Relaxed structures from a DFT study of the gas-phase reaction H2O + cyclo[NHSiH2NHSiH2] → NH2SiH2NHSiH2OH; second reactant: a molecular model of a silazane ring of two Si, surface modeled: silicon nitride

They can include metastable forms and fragments. Learned potentials proposed many of the starting structures.

A free molecule (8 H, 2 N, 1 O and 2 Si atoms, singlet), relaxed in ωB97X-D3(BJ):
13
pbc="F F F"
N 1.779 0.28 0.223
H 2.588 0.586 -0.301
H 2.008 0.22 1.207
Si 0.801 -0.978 -0.476
H 1.254 -2.362 -0.164
H 0.917 -0.743 -1.939
N -0.793 -0.844 0.146
H -1.199 -1.68 0.54
Si -1.724 0.616 0.181
H -2.353 0.738 1.526
H -2.807 0.646 -0.834
O -0.701 1.849 -0.168
H 0.229 1.671 0.06
